Relaxed surfaces of La2Ni2In (P4/mbm)

Miller indices refer to the conventional cell with roughly a = 7.6 Å, c = 3.9 Å. A slab's termination, or an adsorbate's site, needn't be the most stable one. Unless it was free, the lattice is the bulk crystal's, which may come from another functional.

A (201) slab with In2La4 beyond the crystal's formula (In10La20Ni16), relaxed in r2SCAN+rVV10:
46
Lattice="7.5669 0 0 0 10.8227 0 0 0 27.2462" pbc="T T F"
La 6.546 4.852 7.894
La 4.805 10.263 7.894
In 0.071 1.482 8.303
In 3.713 6.894 8.303
La 2.575 3.745 8.653
La 1.209 9.156 8.653
Ni 2.773 0.684 9.005
Ni 1.01 6.096 9.005
Ni 4.779 4.878 10.002
Ni 6.571 10.29 10.002
La 5.132 1.884 10.577
La 6.218 7.296 10.577
In 0.034 4.163 10.873
In 3.749 9.575 10.873
La 1.359 1.064 11.381
La 2.425 6.476 11.381
Ni 2.967 3.547 11.475
Ni 0.816 8.959 11.475
Ni 6.659 2.133 12.974
Ni 4.691 7.544 12.974
La 5.132 4.599 13.196
La 6.218 10.01 13.196
In 3.783 1.504 13.623
In 0 6.915 13.623
La 1.349 3.82 14.051
La 2.435 9.231 14.051
Ni 0.908 0.874 14.272
Ni 2.876 6.286 14.272
Ni 6.751 4.872 15.771
Ni 4.6 10.283 15.771
La 6.208 1.943 15.865
La 5.142 7.354 15.865
In 3.818 4.256 16.373
In 7.533 9.667 16.373
La 2.435 1.123 16.669
La 1.349 6.535 16.669
Ni 0.996 3.54 17.244
Ni 2.788 8.952 17.244
Ni 4.794 2.323 18.241
Ni 6.557 7.735 18.241
La 6.358 4.674 18.594
La 4.992 10.085 18.594
In 7.496 1.525 18.943
In 3.854 6.937 18.943
La 2.762 3.567 19.352
La 1.021 8.978 19.352

A (201) slab with In3La10 beyond the crystal's formula (In18La40Ni30), relaxed in r2SCAN+rVV10:
88
Lattice="7.5669 0 0 0 21.6453 0 0 0 27.2462" pbc="T T F"
La 4.866 10.602 7.85
La 4.737 21.086 7.878
La 6.278 4.452 8.044
La 6.53 15.784 7.963
In 0.032 1.349 8.27
In 0.066 12.493 8.35
In 3.721 17.794 8.445
La 2.417 3.616 8.675
La 1.179 9.389 8.676
La 2.599 14.67 8.691
La 1.131 19.903 8.697
Ni 2.721 0.654 9.017
Ni 2.779 11.692 8.971
Ni 0.998 16.969 9.118
Ni 6.54 10.357 9.979
Ni 6.526 21.044 10.049
Ni 4.842 4.635 10.127
Ni 4.759 15.781 10.105
La 6.14 7.36 10.426
La 5.139 1.811 10.57
La 5.115 12.826 10.626
In 3.764 9.678 10.785
La 6.205 18.111 10.762
In 0.043 15.009 10.922
In 3.702 20.378 10.852
In 0.011 4.184 11.003
La 2.473 6.529 11.136
Ni 2.798 3.604 11.349
Ni 0.817 8.941 11.33
La 1.333 1.055 11.375
La 1.354 11.957 11.388
La 2.4 17.314 11.534
Ni 0.826 19.785 11.541
Ni 2.958 14.45 11.567
Ni 4.694 7.538 12.784
Ni 6.631 2.134 12.992
Ni 6.655 12.99 13.004
La 6.236 10.008 13.13
La 5.079 4.598 13.169
Ni 4.731 18.325 13.239
La 6.199 20.843 13.2
La 5.144 15.441 13.316
In 0.017 6.845 13.381
In 3.783 1.504 13.623
In 3.783 12.326 13.623
La 2.423 9.212 13.93
In 7.55 17.808 13.865
La 1.367 3.81 14.046
Ni 2.836 6.327 14.007
La 1.331 14.645 14.117
La 2.488 20.055 14.078
Ni 0.912 11.662 14.242
Ni 0.936 0.874 14.254
Ni 2.873 17.115 14.462
Ni 6.741 4.868 15.705
La 5.167 7.339 15.712
Ni 4.609 10.203 15.68
La 6.234 1.952 15.871
La 6.213 12.695 15.858
Ni 6.749 15.712 15.916
Ni 4.769 21.049 15.897
La 5.094 18.124 16.11
In 7.556 20.469 16.243
In 7.524 9.644 16.324
In 3.864 4.275 16.394
La 1.362 6.542 16.485
In 3.803 14.975 16.462
La 2.452 11.827 16.62
La 2.428 1.197 16.677
La 1.427 17.292 16.82
Ni 2.807 8.871 17.141
Ni 2.724 20.018 17.12
Ni 1.041 3.609 17.197
Ni 1.027 14.296 17.267
Ni 6.569 7.683 18.128
Ni 4.846 2.353 18.229
Ni 4.788 12.961 18.275
La 6.436 4.75 18.55
La 4.968 9.983 18.555
La 6.388 15.264 18.57
La 5.15 21.037 18.572
In 3.846 6.859 18.801
In 7.501 12.16 18.897
In 7.535 1.659 18.976
La 1.289 20.201 19.202
La 1.036 8.869 19.283
La 2.83 3.567 19.368
La 2.701 14.051 19.397

A (201) slab with La6 beyond the crystal's formula (In8La22Ni16), relaxed in r2SCAN+rVV10:
46
Lattice="7.5669 0 0 0 10.8227 0 0 0 31.0837" pbc="T T F"
La 2.701 7.019 8.161
Ni 4.814 7.687 9.673
La 5.136 4.815 9.842
La 6.23 10 9.794
In 0.03 7.047 10.135
La 1.346 3.946 10.595
Ni 2.829 6.38 10.641
La 2.537 9.475 10.703
Ni 6.637 4.875 12.015
Ni 4.856 10.273 12.186
La 6.182 1.989 12.496
La 5.108 7.433 12.5
In 3.785 4.321 12.825
In 7.562 9.709 12.905
La 1.344 6.64 13.231
La 2.489 1.258 13.296
Ni 0.933 3.662 13.323
Ni 2.822 9.177 13.425
Ni 4.709 2.262 14.906
Ni 6.669 7.695 14.909
La 6.252 4.739 15.11
La 5.121 10.124 15.188
In 0 1.625 15.542
In 3.783 7.036 15.542
La 2.446 3.948 15.896
La 1.314 9.333 15.973
Ni 2.858 0.987 16.178
Ni 0.898 6.377 16.175
Ni 4.745 4.894 17.659
La 5.078 1.991 17.788
Ni 6.634 10.41 17.761
La 6.223 7.432 17.853
In 0.005 4.363 18.179
In 3.782 9.751 18.258
La 1.385 1.26 18.588
La 2.459 6.639 18.584
Ni 2.711 3.799 18.897
Ni 0.93 9.197 19.068
La 5.03 4.597 20.381
Ni 4.737 7.691 20.443
La 6.221 10.125 20.489
In 7.537 7.024 20.949
La 2.431 9.256 21.242
La 1.337 4.072 21.289
Ni 2.753 6.385 21.411
La 4.866 7.053 22.923

A (201) slab with In5La10 beyond the crystal's formula (In20La40Ni30), relaxed in r2SCAN+rVV10:
90
Lattice="10.8227 0 0 0 15.1338 0 0 0 27.2462" pbc="T T F"
La 10.261 2.757 7.89
La 4.842 8.597 7.902
La 10.293 10.345 7.874
La 4.695 1.204 7.992
In 6.877 3.862 8.309
In 1.463 7.512 8.293
In 6.989 11.264 8.281
In 1.503 15.075 8.3
La 3.73 5.045 8.644
La 9.144 6.39 8.657
La 3.794 12.586 8.662
La 9.229 13.9 8.677
Ni 0.671 4.807 8.999
Ni 6.089 6.557 9.032
Ni 0.734 12.374 9.003
Ni 10.283 0.978 10.004
Ni 4.86 2.782 10.009
Ni 10.295 8.576 10.01
Ni 4.917 10.419 9.963
La 7.364 1.366 10.58
La 1.857 2.453 10.577
La 7.297 8.883 10.632
La 1.899 10.018 10.573
In 9.566 3.845 10.87
In 4.156 7.538 10.89
In 9.579 11.365 10.866
In 4.126 15.116 10.943
La 6.497 12.707 11.337
La 6.461 5.134 11.399
La 1.066 6.222 11.374
Ni 3.626 12.235 11.4
La 1.071 13.77 11.383
Ni 3.532 4.614 11.482
Ni 8.968 6.73 11.473
Ni 8.936 14.296 11.456
Ni 2.178 0.874 12.939
Ni 7.547 2.872 12.951
Ni 2.148 8.488 12.965
Ni 7.541 10.441 12.994
La 10.03 1.353 13.201
La 4.598 2.436 13.209
La 10.014 8.918 13.197
La 4.606 10.02 13.203
In 6.923 -0.001 13.576
In 1.504 3.783 13.623
In 1.504 11.35 13.623
In 6.907 7.568 13.67
La 9.232 5.131 14.037
La 3.8 6.214 14.045
La 9.225 12.681 14.043
La 3.817 13.782 14.049
Ni 6.283 4.695 14.295
Ni 0.829 6.692 14.307
Ni 6.29 12.26 14.253
Ni 0.859 14.213 14.282
Ni 4.862 0.837 15.773
La 7.369 2.433 15.847
Ni 10.298 2.953 15.764
Ni 4.894 8.405 15.791
Ni 10.204 10.465 15.846
La 1.942 1.345 15.872
La 1.937 8.931 15.863
La 7.333 9.994 15.91
In 9.704 7.585 16.303
In 9.674 0.029 16.356
In 4.264 3.722 16.376
In 4.251 11.335 16.38
La 6.534 13.818 16.614
La 1.15 5.114 16.669
La 6.467 6.201 16.666
La 1.108 12.683 16.673
Ni 8.97 4.784 17.237
Ni 3.547 6.589 17.242
Ni 3.535 14.124 17.236
Ni 8.913 12.281 17.283
Ni 7.741 1.01 18.215
Ni 2.336 2.76 18.247
Ni 2.274 10.326 18.243
La 4.686 1.177 18.589
La 10.1 2.522 18.602
La 4.601 8.801 18.57
La 10.036 10.115 18.584
In 6.953 3.705 18.937
In 1.505 7.626 18.946
In 1.545 0.055 18.953
In 6.841 11.436 18.965
La 9.135 6.363 19.255
La 8.988 14.103 19.344
La 3.569 4.81 19.356
La 3.537 12.355 19.372

A (201) slab with InLa2 beyond the crystal's formula (In8La16Ni14), relaxed in r2SCAN+rVV10:
38
Lattice="7.5669 0 0 0 10.8227 0 0 0 25.0308" pbc="T T F"
La 4.903 5.032 8.029
La 6.382 10.304 8.099
Ni 4.935 7.852 8.37
In 3.69 1.679 8.632
In 7.552 7.081 8.639
La 2.571 9.341 8.778
La 1.204 3.936 8.855
Ni 2.933 6.369 9.133
Ni 1.02 0.828 9.258
Ni 6.639 4.945 10.273
Ni 4.744 10.346 10.265
La 6.276 1.985 10.83
In 3.768 4.195 10.94
La 5.11 7.375 10.959
In 0.051 9.654 11.029
Ni 0.883 3.693 11.646
La 1.436 6.602 11.625
La 2.406 1.149 11.676
Ni 2.894 9.099 11.724
Ni 4.673 2.207 13.307
La 6.131 4.704 13.406
Ni 6.684 7.612 13.385
La 5.161 10.157 13.355
In 7.516 1.652 14.002
La 2.457 3.931 14.072
In 3.799 7.111 14.091
La 1.291 9.321 14.201
Ni 2.823 0.959 14.765
Ni 0.928 6.361 14.758
Ni 6.547 10.478 15.773
Ni 4.634 4.937 15.898
La 6.363 7.369 16.176
La 4.996 1.964 16.253
In 0.015 4.225 16.392
In 3.877 9.626 16.399
Ni 2.632 3.453 16.661
La 1.185 1.002 16.931
La 2.664 6.274 17.002

A (201) slab with InLa12 beyond the crystal's formula (In16La42Ni30), relaxed in r2SCAN+rVV10:
88
Lattice="7.5669 0 0 0 21.6453 0 0 0 31.0837" pbc="T T F"
La 1.096 20.49 8.131
Ni 6.56 21.143 9.646
La 5.141 1.816 9.782
La 6.511 7.857 9.807
La 6.232 18.274 9.818
La 5.04 12.733 10.01
In 3.768 20.508 10.095
In 3.698 9.654 10.259
La 1.306 11.906 10.649
La 2.465 17.397 10.573
Ni 0.976 19.836 10.608
La 1.275 1.3 10.683
La 2.612 6.583 10.707
Ni 1.001 8.96 10.946
Ni 4.794 7.61 11.951
Ni 4.73 18.341 11.993
Ni 6.508 12.869 12.116
Ni 6.511 2.096 12.174
La 5.238 4.65 12.492
La 5.165 15.474 12.518
La 6.257 20.902 12.464
La 6.201 10.088 12.553
In 0.018 7.006 12.781
In 0.028 17.777 12.79
In 3.807 1.537 12.884
In 3.743 12.353 12.966
La 1.312 14.687 13.239
La 2.455 20.105 13.182
La 1.323 3.913 13.297
La 2.416 9.284 13.34
Ni 2.852 17.11 13.298
Ni 0.989 1.015 13.392
Ni 2.975 6.27 13.392
Ni 0.967 11.807 13.389
Ni 6.638 4.902 14.924
Ni 6.644 15.72 14.905
Ni 4.68 21.144 14.868
Ni 4.71 10.357 14.972
La 5.101 7.387 15.127
La 5.121 18.2 15.056
La 6.251 1.952 15.164
La 6.229 12.788 15.203
In 3.783 4.27 15.542
In 3.783 15.092 15.542
In 0.035 20.492 15.489
In 7.532 9.693 15.595
La 1.316 6.588 15.92
La 1.338 17.397 15.881
La 2.466 1.153 15.957
La 2.446 11.985 16.027
Ni 2.857 19.828 16.112
Ni 0.928 3.638 16.16
Ni 2.887 9.041 16.216
Ni 0.923 14.465 16.179
Ni 4.592 2.27 17.692
Ni 6.578 7.524 17.692
Ni 6.599 18.378 17.695
La 5.151 20.901 17.743
La 6.244 4.627 17.786
Ni 4.715 13.075 17.786
La 6.255 15.498 17.845
La 5.112 10.08 17.902
In 3.824 17.831 18.117
In 3.76 7.002 18.199
In 7.549 1.534 18.302
In 7.539 12.408 18.293
La 1.366 20.097 18.531
La 2.329 3.889 18.591
La 1.31 9.283 18.62
La 2.402 14.711 18.566
Ni 1.056 6.444 18.91
Ni 1.059 17.316 18.968
Ni 2.773 0.93 19.132
Ni 2.837 11.844 19.091
Ni 6.566 21.225 20.138
La 4.955 1.957 20.377
La 6.292 7.239 20.401
La 6.261 18.279 20.434
Ni 6.591 10.349 20.475
La 5.102 12.788 20.511
In 3.869 20.531 20.825
In 3.799 9.677 20.989
La 2.527 17.452 21.074
La 1.056 0.683 21.277
La 2.426 6.724 21.302
La 1.335 11.911 21.265
Ni 1.007 9.042 21.438
La 6.471 9.695 22.952

A (201) slab with InLa6 beyond the crystal's formula (In8La20Ni14), relaxed in r2SCAN+rVV10:
42
Lattice="7.5669 0 0 0 10.8227 0 0 0 27.2462" pbc="T T F"
La 4.823 10.502 7.859
La 6.3 4.571 8.08
In 0.067 1.49 8.294
La 2.45 3.754 8.713
La 1.149 9.23 8.749
Ni 2.758 0.776 8.992
Ni 6.532 10.264 10.002
Ni 4.822 4.705 10.177
La 5.127 1.925 10.595
La 6.118 7.325 10.604
In 3.731 9.65 10.822
In 0.015 4.192 11.038
La 2.439 6.524 11.317
La 1.344 1.114 11.371
Ni 2.791 3.647 11.444
Ni 0.826 8.919 11.431
Ni 6.636 2.164 13.006
Ni 4.72 7.524 13.02
La 6.227 10.03 13.145
La 5.098 4.614 13.266
In 3.783 1.504 13.623
In 0 6.915 13.623
La 2.468 9.216 13.98
La 1.34 3.8 14.101
Ni 0.931 0.843 14.24
Ni 2.847 6.306 14.226
Ni 6.741 4.911 15.815
Ni 4.776 10.183 15.802
La 6.223 1.893 15.876
La 5.128 7.306 15.929
In 7.552 9.638 16.208
In 3.836 4.18 16.425
La 1.449 6.505 16.643
La 2.44 1.082 16.652
Ni 2.744 9.125 17.069
Ni 1.035 3.566 17.244
Ni 4.809 2.231 18.254
La 6.418 4.601 18.497
La 5.117 10.077 18.533
In 7.5 1.517 18.952
La 1.267 9.259 19.166
La 2.744 3.328 19.387

A (201) slab with In3La6 beyond the crystal's formula (In10La20Ni14), relaxed in r2SCAN+rVV10:
44
Lattice="7.5669 0 0 0 10.8227 0 0 0 27.2462" pbc="T T F"
La 4.798 10.284 7.868
La 6.329 4.67 7.987
In 0.044 1.477 8.289
In 3.887 6.981 8.285
La 2.472 3.788 8.652
La 1.214 9.218 8.684
Ni 2.747 0.72 8.995
Ni 4.718 4.894 9.982
Ni 6.577 10.295 10.011
La 5.097 1.877 10.567
La 6.239 7.364 10.638
In 3.753 9.577 10.86
In 0.002 4.133 10.954
La 1.351 1.078 11.375
Ni 2.876 3.609 11.398
La 2.443 6.483 11.353
Ni 0.854 8.946 11.451
Ni 6.665 2.184 12.938
Ni 4.693 7.549 12.971
La 5.113 4.602 13.219
La 6.216 10.034 13.204
In 3.783 1.504 13.623
In 0 6.915 13.623
La 1.351 3.796 14.042
La 2.454 9.229 14.028
Ni 0.902 0.823 14.308
Ni 2.874 6.282 14.276
Ni 6.713 4.884 15.795
Ni 4.691 10.221 15.848
La 6.216 1.93 15.871
La 5.124 7.347 15.893
In 7.564 9.698 16.292
In 3.814 4.254 16.386
La 1.328 6.467 16.608
La 2.47 1.13 16.679
Ni 0.989 3.535 17.235
Ni 2.849 8.936 17.264
Ni 4.82 2.288 18.251
La 6.353 4.612 18.562
La 5.094 10.043 18.594
In 7.523 1.531 18.957
In 3.68 6.849 18.961
La 1.238 9.161 19.259
La 2.769 3.546 19.378

A (201) slab with La4 beyond the crystal's formula (In8La20Ni16), relaxed in r2SCAN+rVV10:
44
Lattice="7.5669 0 0 0 10.8227 0 0 0 27.7358" pbc="T T F"
La 4.912 4.993 8.078
Ni 4.829 7.749 8.21
La 6.151 10.052 8.255
In 7.523 7.026 8.524
La 2.441 9.281 8.872
La 1.209 3.984 8.972
Ni 2.857 6.349 9.103
Ni 6.604 4.893 10.281
Ni 4.787 10.246 10.507
La 6.129 2.017 10.848
La 5.118 7.43 10.86
In 3.729 4.362 11.084
In 0 9.71 11.233
La 2.452 1.236 11.558
La 1.34 6.651 11.57
Ni 0.89 3.638 11.665
Ni 2.768 9.203 11.675
Ni 4.727 2.221 13.282
Ni 6.643 7.693 13.27
La 6.232 4.726 13.425
La 5.109 10.134 13.518
In 0 1.625 13.868
In 3.783 7.036 13.868
La 2.458 3.938 14.217
La 1.335 9.345 14.311
Ni 2.84 1.028 14.454
Ni 0.924 6.379 14.466
Ni 4.799 4.869 16.06
Ni 6.677 10.434 16.071
La 5.115 2.013 16.178
La 6.227 7.421 16.166
In 0 4.362 16.503
In 3.837 9.71 16.652
La 1.438 1.232 16.888
La 2.449 6.642 16.876
Ni 2.78 3.826 17.229
Ni 0.963 9.179 17.454
Ni 4.71 7.723 18.632
La 6.358 10.088 18.764
La 5.126 4.79 18.864
In 0.044 7.046 19.212
La 1.416 4.02 19.481
Ni 2.737 6.322 19.526
La 2.654 9.079 19.658

A (201) slab with La4 beyond the crystal's formula (In8La20Ni16), relaxed in r2SCAN+rVV10:
44
Lattice="7.5669 0 0 0 10.8227 0 0 0 27.2462" pbc="T T F"
La 6.504 5.142 7.85
La 4.918 10.071 8.019
In 3.665 6.896 8.291
La 2.608 3.735 8.7
La 1.318 9.275 8.706
Ni 0.995 6.213 8.964
Ni 3.13 0.657 9.094
Ni 4.817 4.868 9.979
Ni 6.595 10.074 10.252
La 5.244 1.873 10.584
La 6.226 7.369 10.587
In 0.033 4.264 10.781
In 3.743 9.612 11.039
La 1.344 1.129 11.292
Ni 2.989 3.52 11.417
La 2.432 6.51 11.368
Ni 0.972 9.01 11.529
Ni 6.616 2.088 13.044
Ni 4.701 7.567 13.002
La 5.123 4.612 13.128
La 6.261 10.022 13.291
In 3.783 1.504 13.623
In 0 6.915 13.623
La 1.306 3.808 13.955
La 2.444 9.218 14.118
Ni 0.951 0.92 14.202
Ni 2.866 6.263 14.244
Ni 6.595 4.82 15.718
Ni 4.578 10.31 15.829
La 5.135 7.32 15.878
La 6.223 1.879 15.955
In 3.824 4.218 16.207
In 7.534 9.566 16.465
La 2.323 1.135 16.662
La 1.341 6.461 16.66
Ni 0.972 3.756 16.994
Ni 2.75 8.962 17.267
Ni 4.437 2.351 18.152
Ni 6.571 7.617 18.282
La 6.249 4.556 18.54
La 4.958 10.096 18.546
In 3.902 6.935 18.955
La 2.649 3.759 19.228
La 1.063 8.688 19.397

A (201) slab with In4La14 beyond the crystal's formula (In18La42Ni28), relaxed in r2SCAN+rVV10:
88
Lattice="10.8227 0 0 0 15.1338 0 0 0 31.0837" pbc="T T F"
La 9.611 14.085 8.193
Ni 10.35 0.971 9.702
La 1.854 2.376 9.829
La 7.469 8.86 9.836
La 7.414 1.312 9.901
La 1.984 10.107 9.898
In 9.701 3.651 10.156
In 4.314 7.706 10.195
In 9.658 11.444 10.181
La 6.596 5.133 10.595
La 1.209 6.246 10.598
La 6.583 12.684 10.592
La 1.298 13.824 10.711
Ni 9.006 14.17 10.706
Ni 2.235 8.483 11.923
Ni 7.621 10.393 11.932
Ni 7.563 2.938 11.968
Ni 2.082 1.047 12.198
La 10.086 1.278 12.532
La 4.637 2.381 12.519
La 10.114 8.917 12.498
La 4.713 10.077 12.516
In 6.907 7.597 12.809
In 1.498 3.768 12.863
In 1.544 11.339 12.927
In 6.963 15.102 12.862
La 9.294 5.148 13.21
La 3.877 6.215 13.249
Ni 6.313 4.729 13.268
Ni 0.945 6.618 13.299
La 9.279 12.693 13.281
La 3.893 13.839 13.307
Ni 6.339 12.286 13.364
Ni 1.006 14.156 13.424
Ni 4.904 0.941 14.911
Ni 10.333 2.874 14.93
Ni 4.955 8.469 14.863
Ni 10.348 10.44 14.856
La 7.392 2.487 15.112
La 1.981 8.868 15.117
La 7.391 10.017 15.114
La 1.956 1.339 15.209
In 4.27 3.783 15.542
In 9.715 7.551 15.496
In 4.27 11.35 15.542
In 9.647 0.016 15.588
La 6.584 6.228 15.875
La 1.148 5.08 15.971
La 1.149 12.684 15.969
La 6.558 13.833 15.967
Ni 9.029 4.692 16.154
Ni 3.636 6.626 16.172
Ni 9.014 12.261 16.228
Ni 3.585 14.231 16.22
Ni 7.533 8.544 17.66
Ni 2.2 10.415 17.72
Ni 7.595 0.949 17.784
La 4.663 1.351 17.835
Ni 2.227 2.838 17.816
La 4.647 8.862 17.777
La 10.083 10.007 17.802
La 10.068 2.419 17.874
In 7.041 3.799 18.221
In 1.577 7.599 18.221
In 6.996 11.362 18.157
In 1.633 15.103 18.275
La 3.903 5.186 18.565
La 9.277 6.289 18.551
La 3.826 12.623 18.568
La 9.248 13.783 18.586
Ni 6.458 6.519 18.886
Ni 0.976 4.629 19.116
Ni 0.919 12.308 19.151
Ni 6.305 14.218 19.161
Ni 10.356 8.531 20.378
La 7.242 8.877 20.373
La 7.33 1.321 20.485
La 1.943 2.434 20.489
La 1.957 10.017 20.492
In 9.662 3.916 20.928
In 9.705 11.257 20.903
In 4.226 14.995 20.889
La 1.125 6.255 21.183
La 6.556 12.594 21.185
La 1.07 13.841 21.247
La 6.686 5.191 21.255
Ni 9.012 6.596 21.382
La 9.752 8.616 22.891

A (201) slab with La10Ni2 beyond the crystal's formula (In14La38Ni30), relaxed in r2SCAN+rVV10:
82
Lattice="13.2056 0 0 4.5338 12.4029 0 0 0 27.2462" pbc="T T F"
La 3.463 3.923 7.906
La 6.757 8.021 7.973
La 12.283 9.942 8.005
In 3.481 7.285 8.334
La 4.605 0.113 8.719
La 8.149 4.123 8.732
La 13.547 6.395 8.727
La 3.96 10.596 8.715
Ni 14.519 9.058 9.003
Ni 5.465 2.932 9.082
Ni 6.855 10.325 9.072
Ni 2.33 5.116 10.03
Ni 7.718 6.554 10.152
Ni 11.159 11.116 10.163
Ni 11.946 0.446 10.477
La 9.034 9.186 10.543
La 13.371 3.017 10.55
La 5.246 5.35 10.625
La 14.06 11.529 10.615
In 3.427 2.408 10.87
In 12.359 8.582 10.891
In 5.636 8.677 10.945
In 10.056 2.408 10.985
La 6.731 1.705 11.314
La 10.525 5.766 11.326
La 6.245 11.952 11.312
Ni 8.026 4.311 11.363
Ni 13.387 5.805 11.423
La 15.6 7.941 11.405
Ni 9.104 12.026 11.413
Ni 16.768 10.603 11.49
Ni 1.27 2.013 12.937
Ni 8.876 0.496 12.954
Ni 9.999 8.141 13.028
Ni 4.587 6.631 13.059
La 2.353 4.651 13.176
La 7.439 6.831 13.239
La 11.232 10.841 13.193
La 11.844 0.621 13.26
In 5.667 3.962 13.623
In 12.27 3.962 13.623
In 7.934 10.164 13.623
In 14.537 10.164 13.623
La 3.896 1.094 14.007
La 12.696 7.303 13.986
La 8.981 3.274 14.07
La 4.636 9.487 14.053
Ni 6.748 1.294 14.188
Ni 5.869 12.187 14.218
Ni 10.065 5.912 14.309
Ni 15.664 7.429 14.293
Ni 11.153 2.12 15.823
Ni 6.764 8.302 15.834
Ni 12.306 9.725 15.756
La 13.474 12.387 15.841
La 0.81 2.159 15.92
Ni 3.308 3.614 15.883
La 4.603 6.22 15.932
La 9.624 8.375 15.934
In 14.484 5.517 16.261
In 10.233 11.651 16.301
In 7.908 5.517 16.376
In 16.715 11.746 16.355
La 6.089 2.575 16.621
La 15.014 8.798 16.631
La 11.169 4.908 16.696
La 6.834 11.141 16.704
Ni 12.594 7.479 16.769
Ni 3.617 1.371 17.094
Ni 4.709 9.212 17.083
Ni 9.004 2.809 17.216
Ni 5.869 4.993 18.164
Ni 9.013 10.003 18.175
Ni 14.555 11.269 18.243
La 10.993 1.53 18.519
La 3.185 3.802 18.514
La 6.73 7.812 18.527
La 11.908 9.732 18.532
In 7.854 0.64 18.912
La 16.791 10.386 19.241
La 7.871 4.002 19.34
La 9.111 12.307 19.273

A (201) slab with In4La8 beyond the crystal's formula (In10La20Ni12), relaxed in r2SCAN+rVV10:
42
Lattice="7.5669 0 0 0 10.8227 0 0 0 27.2462" pbc="T T F"
La 6.349 4.701 7.963
La 5.001 10.112 7.963
In 7.477 1.541 8.271
In 3.874 6.952 8.271
La 2.475 3.861 8.679
La 1.309 9.272 8.679
Ni 4.708 4.892 9.992
Ni 6.643 10.304 9.992
La 5.079 1.935 10.615
La 6.271 7.347 10.615
In 7.563 4.133 10.938
In 3.788 9.544 10.938
La 1.344 1.098 11.351
Ni 2.849 3.6 11.388
La 2.44 6.51 11.351
Ni 0.935 9.011 11.388
Ni 6.655 2.179 12.944
Ni 4.696 7.59 12.944
La 5.109 4.627 13.216
La 6.242 10.038 13.216
In 3.783 1.504 13.623
In 0 6.915 13.623
La 1.325 3.792 14.03
La 2.458 9.203 14.03
Ni 0.912 0.829 14.302
Ni 2.871 6.24 14.302
La 6.223 1.909 15.895
Ni 6.632 4.819 15.859
La 5.127 7.321 15.895
Ni 4.718 10.23 15.859
In 3.779 4.286 16.309
In 0.004 9.697 16.309
La 2.488 1.072 16.631
La 1.296 6.484 16.631
Ni 0.924 3.527 17.254
Ni 2.859 8.938 17.254
La 6.258 4.558 18.567
La 5.092 9.969 18.567
In 0.09 1.467 18.975
In 3.693 6.878 18.975
La 2.566 3.718 19.283
La 1.218 9.129 19.283
